Relaxed point defects in SiC (P63mc)

Each is one defect in a periodic cell, named by the atoms that it adds and removes. Nearby atoms may have rearranged, and its site needn't be the most stable one. Unless it was free, the lattice is the bulk crystal's, which may come from another functional.

Ru in place of one Si atom (C48RuSi47, charge -2, atomic moments summing to 1.2 μB), relaxed in r2SCAN:
96
Lattice="0 0 10.0762 9.233 5.3307 0 0 10.6613 0" pbc="T T T"
Si 1.543 2.668 0.015
Si 4.621 2.673 0.003
Si 0.002 5.318 0.005
Si 3.087 5.33 0.003
Si 6.16 5.333 0.005
Si 9.227 5.33 0.001
Si 1.535 7.992 0.001
Si 4.615 8.003 0.006
Si 7.691 7.992 0
Si 3.067 10.669 0.006
Si 6.15 10.66 0.001
Si 7.699 13.322 0.006
C 1.689 2.754 1.839
C 7.563 8.044 1.825
C 9.208 15.853 1.828
C 0.002 5.324 1.892
C 6.147 5.325 1.887
C 3.092 5.356 1.886
C 1.539 7.974 1.886
C 4.593 8.003 1.889
C 3.072 10.666 1.892
C 6.137 10.673 1.886
C 4.645 13.326 1.886
C 7.688 13.302 1.889
Ru 0.002 1.778 2.511
Si 3.09 1.796 2.516
Si 1.561 4.444 2.517
Si 4.614 4.441 2.51
Si 3.077 7.112 2.513
Si 6.153 7.107 2.514
Si 1.525 9.758 2.509
Si 4.606 9.772 2.514
Si 7.676 9.768 2.509
Si 6.159 12.435 2.513
Si 9.227 12.43 2.514
Si 7.692 15.1 2.515
C 3.08 1.78 4.416
C 1.543 4.443 4.416
C 4.615 4.441 4.41
C -0.001 7.102 4.412
C 3.077 7.11 4.41
C 6.149 7.109 4.413
C 1.532 9.771 4.41
C 4.611 9.774 4.412
C 7.69 9.768 4.41
C 6.157 12.436 4.41
C 7.692 15.097 4.413
C 0 1.775 4.603
Si 0.001 5.32 5.031
Si 3.077 5.331 5.032
Si 6.162 5.334 5.029
Si 1.538 7.997 5.03
Si 4.617 7.996 5.032
Si 3.069 10.666 5.031
Si 6.156 10.659 5.03
Si 4.617 13.325 5.032
Si 7.695 13.326 5.032
Si 1.527 2.658 5.055
Si 9.226 5.345 5.052
Si 7.705 7.982 5.052
C 0 5.327 6.921
C 3.085 5.335 6.919
C 6.155 5.33 6.919
C 1.54 7.989 6.919
C 4.61 8 6.921
C 7.676 8.007 6.949
C 0.001 10.639 6.95
C 3.075 10.662 6.922
C 6.15 10.665 6.919
C 4.624 13.33 6.92
C 7.694 13.318 6.921
C 1.56 2.677 6.951
Si 1.537 0.891 7.564
Si 0.003 3.549 7.563
Si 3.092 3.561 7.563
Si 1.542 6.213 7.554
Si 4.621 6.225 7.556
Si 7.696 6.219 7.558
Si 0.002 8.871 7.562
Si 3.073 8.886 7.556
Si 6.146 8.892 7.562
Si 7.694 11.544 7.556
Si 4.613 11.554 7.554
Si 6.162 14.216 7.556
C 1.542 0.89 9.449
C 0.003 3.555 9.448
C 3.102 3.568 9.435
C 1.543 6.213 9.449
C 4.623 6.228 9.449
C 7.689 6.216 9.44
C 0.003 8.861 9.436
C 6.136 8.899 9.436
C 4.614 11.556 9.449
C 6.166 14.216 9.449
C 3.072 8.889 9.451
C 7.695 11.543 9.451

Ru in place of one Si atom (C48RuSi47), relaxed in r2SCAN:
96
Lattice="0 0 10.0762 9.233 5.3307 0 0 10.6613 0" pbc="T T T"
Si 0 5.327 0.001
Si 6.157 5.331 0.001
Si 3.075 10.663 0
C 1.623 2.714 1.853
C 0 5.33 1.889
C 3.091 5.339 1.885
C 6.155 5.33 1.891
C 1.542 7.978 1.884
C 4.598 8.002 1.885
C 7.602 8.047 1.852
C 3.077 10.661 1.888
C 6.141 10.673 1.884
C 4.63 13.332 1.884
C 7.691 13.308 1.885
C 9.231 15.889 1.852
Si 4.617 4.442 2.52
Si 1.55 4.467 2.523
Si 3.077 7.107 2.52
Si 6.126 7.106 2.522
Ru 9.232 7.107 2.517
Si 1.554 9.748 2.522
Si 4.612 9.773 2.518
Si 7.68 9.798 2.522
Si 3.105 12.435 2.523
Si 6.155 12.437 2.52
Si 9.231 12.435 2.519
Si 7.678 15.078 2.523
C 1.541 4.445 4.415
C 4.617 4.442 4.414
C 0 7.106 4.412
C 3.077 7.107 4.412
C 6.15 7.109 4.415
C 1.54 9.768 4.414
C 4.615 9.773 4.412
C 7.69 9.775 4.414
C 3.081 12.439 4.414
C 6.155 12.437 4.412
C 7.693 15.098 4.415
C 9.231 7.106 4.535
Si -0.001 5.33 5.038
Si 3.081 5.332 5.037
Si 6.156 5.331 5.038
Si 1.539 7.993 5.037
Si 4.613 7.997 5.037
Si 3.078 10.661 5.038
Si 6.153 10.663 5.037
Si 4.62 13.327 5.038
Si 7.694 13.322 5.037
Si 1.55 2.671 5.054
Si 7.683 8.002 5.054
Si 0.001 10.648 5.054
C 1.547 2.67 6.941
C 0.001 5.329 6.924
C 3.081 5.333 6.924
C 6.156 5.331 6.924
C 1.54 7.992 6.923
C 4.612 7.997 6.923
C 7.685 8.001 6.941
C 0 10.651 6.941
C 3.077 10.662 6.924
C 6.153 10.664 6.923
C 4.621 13.328 6.924
C 7.694 13.322 6.924
Si 0 3.555 7.556
Si 3.088 3.559 7.555
Si 1.541 6.217 7.555
Si 4.619 6.222 7.555
Si 7.693 6.218 7.556
Si 0.002 8.874 7.555
Si 3.076 8.885 7.555
Si 6.146 8.89 7.555
Si 1.541 11.549 7.556
Si 7.694 11.547 7.555
Si 4.616 11.552 7.555
Si 6.16 14.215 7.555
C 1.54 0.889 9.449
C 0 3.554 9.449
C 3.094 3.563 9.442
C 1.541 6.214 9.45
C 7.694 6.219 9.45
C 0.001 8.866 9.442
C 3.073 8.887 9.449
C 6.14 8.894 9.442
C 7.694 11.544 9.45
C 4.614 11.554 9.45
C 4.621 6.223 9.45
C 6.161 14.216 9.451
Si 1.55 2.672 10.05
Si -0.001 10.647 10.05
Si 4.622 2.668 10.074
Si 3.082 5.334 10.074
Si 1.54 7.989 10.074
Si 4.61 7.999 10.074
Si 7.681 8.002 10.05
Si 6.15 10.665 10.074
Si 7.694 13.319 10.075

Ru in place of one Si atom (C48RuSi47, charge +2, atomic moments summing to 1.6 μB), loosely relaxed in r2SCAN:
96
Lattice="0 0 10.0762 9.233 5.3307 0 0 10.6613 0" pbc="T T T"
C 1.587 2.693 1.864
C 4.616 2.668 1.883
C 0 5.337 1.885
C 3.081 5.33 1.883
C 6.15 5.327 1.888
C 1.538 7.991 1.882
C 4.608 7.999 1.883
C 7.633 8.033 1.865
C 0.002 10.593 1.865
C 3.083 10.657 1.885
C 6.15 10.664 1.881
C 7.693 13.318 1.883
Si 4.61 4.438 2.527
Si 1.539 4.495 2.538
Si 3.078 7.107 2.527
Si 6.105 7.084 2.537
Ru 9.227 7.105 2.511
Si 1.586 9.741 2.537
Si 4.622 9.768 2.524
Si 7.69 9.829 2.537
Si 3.124 12.411 2.538
Si 6.155 12.438 2.527
Si 9.232 12.445 2.525
Si 7.649 15.072 2.538
C 1.54 4.448 4.418
C 4.615 4.441 4.415
C -0.001 7.108 4.415
C 3.076 7.106 4.413
C 6.146 7.105 4.418
C 1.544 9.767 4.417
C 4.616 9.772 4.414
C 7.692 9.78 4.417
C 3.083 12.436 4.418
C 6.154 12.438 4.414
C 7.688 15.097 4.418
C 9.232 7.107 4.465
Si 0 5.338 5.049
Si 3.086 5.337 5.046
Si 6.148 5.326 5.05
Si 1.54 7.985 5.045
Si 4.605 8 5.046
Si 3.085 10.657 5.049
Si 6.146 10.667 5.045
Si 4.626 13.33 5.046
Si 7.693 13.315 5.046
Si 1.586 2.692 5.055
Si 7.644 8.024 5.054
Si 0 10.604 5.054
C 0 0.001 6.928
C 1.538 2.664 6.928
C 0.001 5.333 6.927
C 3.078 5.332 6.928
C 6.152 5.328 6.928
C 1.541 7.995 6.927
C 4.615 7.995 6.927
C 7.695 7.995 6.928
C 3.081 10.66 6.927
C 6.156 10.663 6.927
C 4.618 13.326 6.928
C 7.694 13.325 6.927
Si 0.001 3.563 7.546
Si 3.089 3.559 7.55
Si 7.686 6.214 7.547
Si 0.001 8.873 7.549
Si 6.147 8.89 7.549
Si 1.548 11.544 7.546
Si 1.541 6.22 7.558
Si 4.616 6.22 7.558
Si 3.079 8.884 7.557
Si 7.695 11.55 7.557
Si 4.619 11.55 7.558
Si 6.157 14.213 7.558
C 0.001 3.558 9.444
C 3.085 3.557 9.45
C 7.691 6.217 9.445
C 0.001 8.877 9.45
C 6.15 8.888 9.449
C 1.544 11.548 9.444
C 1.54 6.219 9.451
C 4.617 6.219 9.452
C 3.078 8.886 9.45
C 4.618 11.55 9.451
C 7.696 11.549 9.451
C 6.156 14.214 9.452
Si 1.542 2.667 10.014
Si 7.69 7.998 10.015
Si 0.001 10.657 10.014
Si 0.001 5.339 10.069
Si 3.077 5.336 10.069
Si 6.147 5.326 10.07
Si 1.544 7.994 10.068
Si 4.61 7.993 10.069
Si 3.086 10.657 10.069
Si 6.156 10.667 10.068
Si 4.621 13.323 10.069
Si 7.689 13.322 10.069

Ru in place of one Si atom (C48RuSi47, charge -4, atomic moments summing to 1.2 μB), loosely relaxed in r2SCAN:
96
Lattice="0 0 10.0762 9.233 5.3307 0 0 10.6613 0" pbc="T T T"
Si -0.001 0.029 0.032
Si 1.524 2.658 0.037
Si 4.619 2.673 0.012
Si 0.004 5.317 0.008
Si 3.085 5.328 0.011
Si 6.171 5.34 0.009
Si 1.534 7.996 0.009
Si 4.622 8.007 0.012
Si 7.718 7.981 0.029
Si 3.069 10.672 0.008
Si 6.153 10.656 0.01
Si 7.707 13.327 0.011
C 1.699 2.758 1.829
C 7.528 8.076 1.813
C 9.22 15.807 1.817
C 6.149 5.326 1.889
C 3.09 5.354 1.891
C 1.546 7.971 1.892
C 4.585 8.002 1.892
C 3.077 10.66 1.889
C 6.138 10.678 1.892
C 9.231 10.661 1.888
C 4.644 13.325 1.891
C 7.684 13.296 1.892
Si 3.06 1.792 2.51
Si 1.542 4.418 2.51
Si 4.609 4.438 2.505
Si 3.073 7.109 2.506
Si 6.162 7.119 2.504
Ru 9.227 7.106 2.525
Si 7.688 9.743 2.508
Si 1.511 9.78 2.508
Si 4.609 9.772 2.507
Si 6.155 12.432 2.506
Si 9.23 12.432 2.507
Si 7.708 15.103 2.505
C 3.081 1.778 4.413
C 1.541 4.444 4.413
C 4.614 4.44 4.407
C 3.076 7.109 4.409
C 6.15 7.108 4.409
C 1.534 9.767 4.41
C 4.61 9.774 4.41
C 7.686 9.771 4.41
C 6.156 12.437 4.409
C 9.231 12.431 4.41
C 7.692 15.099 4.41
C 0.005 1.778 4.631
Si 0.002 0.024 5.046
Si 1.52 2.654 5.047
Si 4.613 2.663 5.029
Si 3.074 5.328 5.028
Si 6.163 5.335 5.024
Si 1.536 7.999 5.026
Si 4.62 7.994 5.027
Si 7.718 7.984 5.043
Si 9.23 10.644 5.025
Si 3.062 10.667 5.025
Si 6.157 10.657 5.025
Si 7.694 13.33 5.027
C 3.08 5.336 6.918
C 6.15 5.328 6.916
C 1.538 7.985 6.917
C 4.608 7.998 6.919
C 7.671 8.008 6.948
C 0 10.635 6.949
C 3.075 10.659 6.918
C 6.146 10.665 6.916
C 9.23 10.659 6.918
C 4.623 13.326 6.919
C 7.692 13.318 6.92
C 1.567 2.681 6.951
Si 1.537 0.893 7.564
Si 0.003 3.548 7.563
Si 3.094 3.563 7.571
Si 6.16 3.556 7.558
Si 1.539 6.213 7.558
Si 4.62 6.221 7.559
Si 7.696 6.219 7.561
Si 0.002 8.872 7.568
Si 3.071 8.886 7.557
Si 6.146 8.892 7.566
Si 7.692 11.543 7.557
Si 4.612 11.553 7.558
C 0.007 3.566 9.439
C 3.108 3.57 9.436
C 1.547 6.216 9.45
C 7.691 6.217 9.432
C 0.007 8.866 9.433
C 3.075 8.889 9.45
C 6.142 8.898 9.431
C 1.553 11.55 9.441
C 7.696 11.545 9.45
C 4.627 6.229 9.453
C 4.618 11.558 9.45
C 6.17 14.219 9.452

Ru in place of one Si atom (C48RuSi47, charge -3, atomic moments summing to 1.8 μB), loosely relaxed in r2SCAN:
96
Lattice="0 0 10.0762 9.233 5.3307 0 0 10.6613 0" pbc="T T T"
Si 1.545 2.669 0.015
Si 4.619 2.674 0.01
Si -0.001 5.318 0.009
Si 3.086 5.328 0.01
Si 6.166 5.337 0.009
Si 1.533 7.99 0.011
Si 4.615 8.004 0.01
Si 7.689 7.997 0.016
Si 3.066 10.667 0.009
Si 6.147 10.659 0.011
Si 7.701 13.321 0.01
Si 9.232 15.987 0.017
C 1.702 2.759 1.818
C 7.538 8.08 1.82
C 9.228 15.815 1.822
C -0.001 5.331 1.887
C 6.152 5.329 1.888
C 3.093 5.353 1.892
C 1.548 7.969 1.892
C 4.588 8.002 1.891
C 3.078 10.66 1.888
C 6.136 10.681 1.892
C 4.645 13.329 1.891
C 7.685 13.3 1.891
Ru 0.012 1.786 2.532
Si 3.068 1.788 2.508
Si 1.543 4.426 2.508
Si 4.616 4.442 2.507
Si 3.075 7.109 2.511
Si 6.164 7.12 2.507
Si 1.518 9.776 2.508
Si 4.609 9.775 2.508
Si 7.688 9.752 2.508
Si 6.155 12.436 2.511
Si 9.231 12.431 2.508
Si 7.709 15.106 2.507
C 3.08 1.781 4.412
C 1.543 4.442 4.412
C 4.619 4.443 4.41
C -0.001 7.102 4.41
C 3.078 7.107 4.411
C 6.15 7.113 4.411
C 1.535 9.765 4.412
C 4.611 9.775 4.41
C 7.686 9.772 4.412
C 6.156 12.438 4.41
C 7.696 15.096 4.411
C 9.229 7.104 4.624
Si 0 0.019 5.048
Si 1.52 2.654 5.047
Si 4.614 2.664 5.028
Si -0.001 5.316 5.025
Si 3.076 5.328 5.028
Si 6.168 5.337 5.025
Si 1.538 7.996 5.028
Si 4.618 7.996 5.027
Si 7.711 7.985 5.048
Si 3.065 10.667 5.026
Si 6.156 10.66 5.028
Si 7.695 13.327 5.027
C 3.085 5.335 6.918
C 6.158 5.331 6.919
C 1.54 7.985 6.919
C 4.608 7.999 6.919
C 3.075 10.661 6.919
C 6.146 10.667 6.918
C 9.231 10.659 6.919
C 4.624 13.33 6.918
C 7.693 13.317 6.919
C 1.561 2.677 6.952
C 7.67 8.01 6.952
C 0.001 10.633 6.952
Si 1.535 0.89 7.563
Si 0 3.549 7.563
Si 3.092 3.562 7.563
Si 1.541 6.211 7.556
Si 4.622 6.223 7.557
Si 7.7 6.222 7.562
Si 0.002 8.868 7.564
Si 3.071 8.885 7.557
Si 6.142 8.893 7.564
Si 7.692 11.543 7.557
Si 4.611 11.555 7.556
Si 6.162 14.217 7.557
C 0.001 3.557 9.446
C 3.105 3.569 9.432
C 1.544 6.211 9.45
C 4.624 6.228 9.45
C 7.693 6.218 9.444
C 0.002 8.855 9.434
C 3.069 8.886 9.45
C 6.131 8.901 9.433
C 1.542 11.549 9.446
C 7.691 11.542 9.45
C 4.612 11.558 9.45
C 6.167 14.217 9.45

Ru in place of one Si atom (C48RuSi47, charge -1, atomic moments summing to 0.6 μB), loosely relaxed in r2SCAN:
96
Lattice="0 0 10.0762 9.233 5.3307 0 0 10.6613 0" pbc="T T T"
Si 1.537 2.664 0.006
Si 4.619 2.668 0.004
Si -0.001 5.321 0.003
Si 3.082 5.331 0.004
Si 6.159 5.332 0
Si 3.069 10.665 0.003
C 7.575 8.037 1.82
C 9.209 15.869 1.819
C 1.63 2.718 1.872
C 3.086 5.343 1.888
C 6.148 5.326 1.889
C 1.537 7.975 1.883
C 4.59 8.004 1.884
C 3.069 10.665 1.891
C 6.137 10.671 1.883
C 9.232 10.652 1.891
C 4.631 13.328 1.887
C 7.689 13.3 1.884
Si 3.09 1.785 2.53
Si 1.552 4.448 2.53
Si 4.613 4.44 2.517
Si 3.073 7.108 2.514
Si 6.128 7.109 2.508
Ru 9.212 7.095 2.532
Si 1.532 9.755 2.513
Si 4.605 9.774 2.514
Si 7.675 9.775 2.513
Si 6.154 12.434 2.514
Si 9.228 12.427 2.515
Si 7.682 15.079 2.508
C 3.086 1.781 4.423
C 1.547 4.447 4.423
C 4.618 4.443 4.413
C 0.003 7.104 4.41
C 3.082 7.109 4.409
C 6.159 7.111 4.408
C 1.539 9.771 4.409
C 4.615 9.777 4.41
C 7.693 9.774 4.41
C 6.159 12.441 4.409
C 7.699 15.105 4.409
C 0.029 1.794 4.589
Si 0.003 5.326 5.036
Si 3.082 5.334 5.038
Si 6.162 5.334 5.03
Si 1.543 7.996 5.03
Si 4.621 7.999 5.03
Si 3.075 10.666 5.036
Si 6.157 10.665 5.03
Si 4.622 13.328 5.038
Si 7.699 13.329 5.03
Si 0.01 0.01 5.053
Si 1.551 2.672 5.072
Si 7.708 8 5.053
C 4.625 2.669 6.925
C 0.002 5.33 6.924
C 3.086 5.335 6.925
C 6.156 5.33 6.918
C 1.544 7.991 6.917
C 4.615 7.999 6.918
C 7.683 8.005 6.945
C 0.003 10.647 6.944
C 3.079 10.662 6.924
C 6.154 10.667 6.917
C 7.696 13.323 6.918
C 1.563 2.678 6.961
Si 1.542 0.892 7.563
Si 0.005 3.553 7.563
Si 3.093 3.562 7.57
Si 1.543 6.216 7.555
Si 4.622 6.224 7.555
Si 7.694 6.219 7.552
Si 0.005 8.871 7.554
Si 3.077 8.886 7.554
Si 6.147 8.894 7.554
Si 7.696 11.547 7.554
Si 4.617 11.554 7.555
Si 6.163 14.216 7.555
C 7.687 6.214 9.435
C 0.002 8.862 9.431
C 3.071 8.887 9.449
C 6.138 8.897 9.431
C 7.693 11.543 9.449
C 3.093 3.562 9.452
C 1.541 6.212 9.45
C 4.62 6.224 9.451
C 9.231 8.883 9.452
C 1.537 11.547 9.452
C 4.611 11.555 9.45
C 6.162 14.215 9.451
Si 9.221 5.323 10.059
Si 1.534 7.99 10.072
Si 4.613 8.002 10.073
Si 7.682 7.99 10.06
Si 6.148 10.661 10.072
Si 7.698 13.32 10.073

Ru in place of one Si atom (C48RuSi47, charge +1, atomic moments summing to 0.9 μB), loosely relaxed in r2SCAN:
96
Lattice="0 0 10.0762 9.233 5.3307 0 0 10.6613 0" pbc="T T T"
C 1.597 2.702 1.837
C 4.621 2.671 1.88
C 0.007 5.334 1.887
C 3.087 5.332 1.88
C 6.155 5.33 1.885
C 1.55 7.981 1.882
C 4.61 8.005 1.882
C 7.626 8.06 1.862
C 0.019 10.569 1.866
C 3.085 10.665 1.885
C 6.147 10.678 1.881
C 7.699 13.314 1.883
Si 4.615 4.441 2.519
Si 1.548 4.475 2.531
Si 0.006 7.109 2.52
Si 3.085 7.105 2.52
Si 6.123 7.097 2.52
Ru 9.226 7.103 2.506
Si 1.583 9.739 2.531
Si 4.621 9.777 2.519
Si 7.686 9.826 2.532
Si 3.109 12.43 2.529
Si 6.156 12.444 2.52
Si 7.667 15.079 2.522
C 3.082 1.779 4.413
C 1.543 4.443 4.415
C 4.617 4.442 4.411
C 0.004 7.105 4.412
C 3.079 7.108 4.41
C 6.145 7.106 4.407
C 1.543 9.769 4.417
C 4.617 9.776 4.411
C 7.693 9.776 4.419
C 6.158 12.439 4.41
C 7.689 15.094 4.409
C 9.228 7.104 4.493
Si 1.563 2.677 5.049
Si 0.003 5.332 5.043
Si 3.084 5.335 5.038
Si 6.154 5.328 5.039
Si 1.542 7.99 5.04
Si 4.611 8.002 5.038
Si 3.083 10.662 5.043
Si 6.152 10.666 5.04
Si 4.625 13.329 5.037
Si 7.698 13.318 5.038
Si 7.658 8.005 5.052
Si 9.226 15.954 5.052
C 1.547 2.67 6.931
C 0.004 5.332 6.925
C 3.084 5.334 6.921
C 6.157 5.331 6.922
C 1.544 7.994 6.925
C 4.616 7.998 6.923
C 7.692 7.999 6.931
C 0.002 10.659 6.932
C 3.082 10.663 6.925
C 6.157 10.666 6.924
C 4.625 13.329 6.921
C 7.698 13.324 6.923
Si 0.003 3.558 7.548
Si 3.092 3.561 7.547
Si 7.692 6.217 7.549
Si 1.546 11.549 7.548
Si 1.546 6.218 7.554
Si 4.621 6.223 7.553
Si 0.005 8.875 7.551
Si 3.08 8.887 7.555
Si 6.149 8.892 7.55
Si 7.698 11.549 7.556
Si 4.62 11.554 7.554
Si 6.163 14.216 7.553
C 0 3.557 9.444
C 3.094 3.563 9.437
C 1.544 6.217 9.448
C 4.622 6.223 9.448
C 7.696 6.219 9.446
C 0.005 8.874 9.447
C 3.079 8.888 9.449
C 6.149 8.894 9.446
C 1.542 11.547 9.444
C 7.699 11.548 9.45
C 4.618 11.554 9.448
C 6.163 14.217 9.448
Si 1.551 2.671 10.019
Si 7.687 7.999 10.032
Si 0.001 10.654 10.034
Si 0.004 5.334 10.072
Si 3.083 5.335 10.068
Si 6.154 5.33 10.07
Si 1.547 7.991 10.07
Si 4.614 7.998 10.069
Si 3.083 10.663 10.071
Si 6.156 10.67 10.07
Si 4.623 13.329 10.067
Si 7.695 13.323 10.07

Pt in place of one Si atom (C48PtSi47, atomic moments summing to 1.2 μB), loosely relaxed in r2SCAN:
96
Lattice="0 0 10.0762 9.233 5.3307 0 0 10.6613 0" pbc="T T T"
Si 3.071 10.667 0.003
Si 7.691 13.318 0.001
C 1.676 2.776 1.836
C 7.557 8.055 1.794
C 9.188 15.836 1.84
C 0.002 5.332 1.887
C 6.148 5.325 1.886
C 3.09 5.357 1.885
C 1.533 7.986 1.885
C 4.596 8.008 1.883
C 3.065 10.67 1.893
C 6.138 10.663 1.881
C 4.632 13.33 1.884
C 7.683 13.3 1.888
Si 4.611 4.444 2.518
Si 1.558 4.48 2.527
Si 3.077 7.115 2.52
Si 6.125 7.097 2.516
Pt 9.225 7.111 2.501
Si 1.543 9.754 2.533
Si 4.605 9.775 2.518
Si 7.688 9.794 2.514
Si 3.101 12.448 2.53
Si 6.154 12.43 2.519
Si 9.224 12.435 2.519
Si 7.661 15.07 2.532
C 1.546 4.444 4.418
C 4.619 4.44 4.411
C 0.002 7.102 4.413
C 3.08 7.107 4.411
C 6.157 7.106 4.409
C 1.538 9.766 4.421
C 4.613 9.773 4.412
C 7.697 9.763 4.407
C 3.087 12.44 4.419
C 6.16 12.432 4.41
C 7.693 15.093 4.42
C 0.027 1.757 4.592
Si 0.004 5.325 5.037
Si 3.084 5.332 5.038
Si 6.158 5.328 5.037
Si 1.542 7.989 5.039
Si 4.616 7.997 5.034
Si 3.077 10.663 5.042
Si 6.156 10.658 5.032
Si 4.626 13.326 5.038
Si 7.696 13.318 5.041
Si 1.564 2.671 5.068
Si 7.691 7.991 5.056
Si 0.002 10.637 5.072
C 0.002 5.328 6.922
C 3.084 5.334 6.922
C 6.155 5.33 6.923
C 1.541 7.99 6.924
C 4.612 7.997 6.919
C 7.688 7.999 6.942
C 3.077 10.663 6.928
C 6.155 10.662 6.917
C 4.626 13.327 6.922
C 7.696 13.318 6.926
C 1.557 2.674 6.952
C 0.002 10.643 6.954
Si 6.143 8.891 7.549
Si 1.541 0.89 7.565
Si 0.007 3.556 7.556
Si 3.097 3.562 7.558
Si 1.543 6.215 7.555
Si 4.62 6.223 7.555
Si 7.693 6.213 7.555
Si 0.002 8.868 7.561
Si 3.075 8.886 7.556
Si 7.695 11.543 7.555
Si 4.618 11.552 7.555
Si 6.163 14.213 7.556
C 0.001 3.559 9.445
C 3.1 3.569 9.439
C 1.54 6.216 9.45
C 4.62 6.227 9.449
C 7.688 6.218 9.443
C 6.135 8.896 9.429
C 7.693 11.544 9.45
C 9.232 14.195 9.445
C 1.535 0.895 9.46
C 3.07 8.89 9.451
C 4.612 11.555 9.45
C 6.162 14.216 9.45
Si 7.68 8.003 10.027
Si 9.222 15.983 10.049
Si 1.55 2.684 10.056
Si 4.621 2.67 10.074
Si 0 5.33 10.075
Si 3.083 5.337 10.075
Si 6.153 5.331 10.074
Si 1.537 7.992 10.074
Si 4.609 8.002 10.072
Si 6.148 10.663 10.068

Pt in place of one Si atom (C48PtSi47, charge -2, atomic moments summing to 1.2 μB), loosely relaxed in r2SCAN:
96
Lattice="0 0 10.0762 9.233 5.3307 0 0 10.6613 0" pbc="T T T"
Si 1.535 2.664 0.02
Si 4.619 2.671 0.008
Si 3.084 5.329 0.008
Si 6.162 5.334 0.002
Si 1.531 7.988 0.001
Si 4.613 8.005 0.001
Si 9.232 10.649 0.005
Si 3.066 10.666 0.005
Si 6.145 10.657 0
Si 7.7 13.319 0.002
C 1.703 2.76 1.843
C 7.506 8.079 1.785
C 9.212 15.791 1.791
C 6.151 5.327 1.887
C 3.091 5.351 1.89
C 1.54 7.969 1.888
C 4.583 8.005 1.886
C 3.068 10.665 1.89
C 6.132 10.675 1.887
C 9.232 10.651 1.89
C 4.641 13.326 1.891
C 7.685 13.292 1.887
Si 3.082 1.79 2.526
Si 1.553 4.439 2.525
Si 4.616 4.441 2.512
Si 3.073 7.109 2.511
Si 6.142 7.115 2.503
Pt 9.206 7.098 2.524
Si 1.519 9.766 2.509
Si 4.602 9.775 2.51
Si 7.678 9.758 2.507
Si 6.153 12.433 2.511
Si 9.228 12.425 2.511
Si 7.694 15.088 2.505
C 3.086 1.783 4.423
C 1.549 4.445 4.422
C 4.621 4.444 4.411
C 0.002 7.102 4.411
C 3.082 7.109 4.409
C 6.161 7.113 4.407
C 1.537 9.771 4.411
C 4.613 9.777 4.41
C 7.691 9.771 4.409
C 6.16 12.441 4.409
C 7.703 15.106 4.409
C 0.032 1.793 4.653
Si 0.002 5.32 5.031
Si 3.082 5.333 5.034
Si 6.167 5.337 5.026
Si 1.542 7.997 5.028
Si 4.622 7.998 5.026
Si 3.071 10.668 5.032
Si 6.158 10.664 5.026
Si 4.621 13.328 5.035
Si 7.699 13.33 5.028
Si 0.012 0.019 5.061
Si 1.546 2.668 5.079
Si 7.717 7.995 5.057
C 0 5.327 6.922
C 3.087 5.335 6.923
C 6.157 5.332 6.917
C 1.543 7.987 6.916
C 4.61 7.999 6.915
C 3.077 10.662 6.923
C 6.151 10.669 6.914
C 4.628 13.332 6.924
C 7.696 13.32 6.916
C 1.57 2.683 6.969
C 7.675 8.009 6.952
C 0.003 10.638 6.955
Si 1.541 0.893 7.569
Si 0.005 3.55 7.568
Si 3.097 3.564 7.574
Si 1.543 6.213 7.555
Si 4.622 6.225 7.555
Si 7.696 6.22 7.558
Si 0.004 8.866 7.558
Si 3.074 8.886 7.554
Si 6.14 8.896 7.556
Si 7.694 11.545 7.554
Si 4.615 11.555 7.555
Si 6.165 14.217 7.556
C 3.1 3.566 9.447
C 1.543 6.21 9.449
C 4.622 6.226 9.45
C 7.687 6.214 9.436
C 0.002 8.854 9.424
C 3.068 8.885 9.449
C 6.129 8.901 9.421
C 7.691 11.541 9.448
C 4.61 11.557 9.45
C 6.165 14.215 9.45
C 9.23 8.885 9.452
C 1.538 11.547 9.454
Si 7.68 7.992 10.067
Si 9.222 15.982 10.071
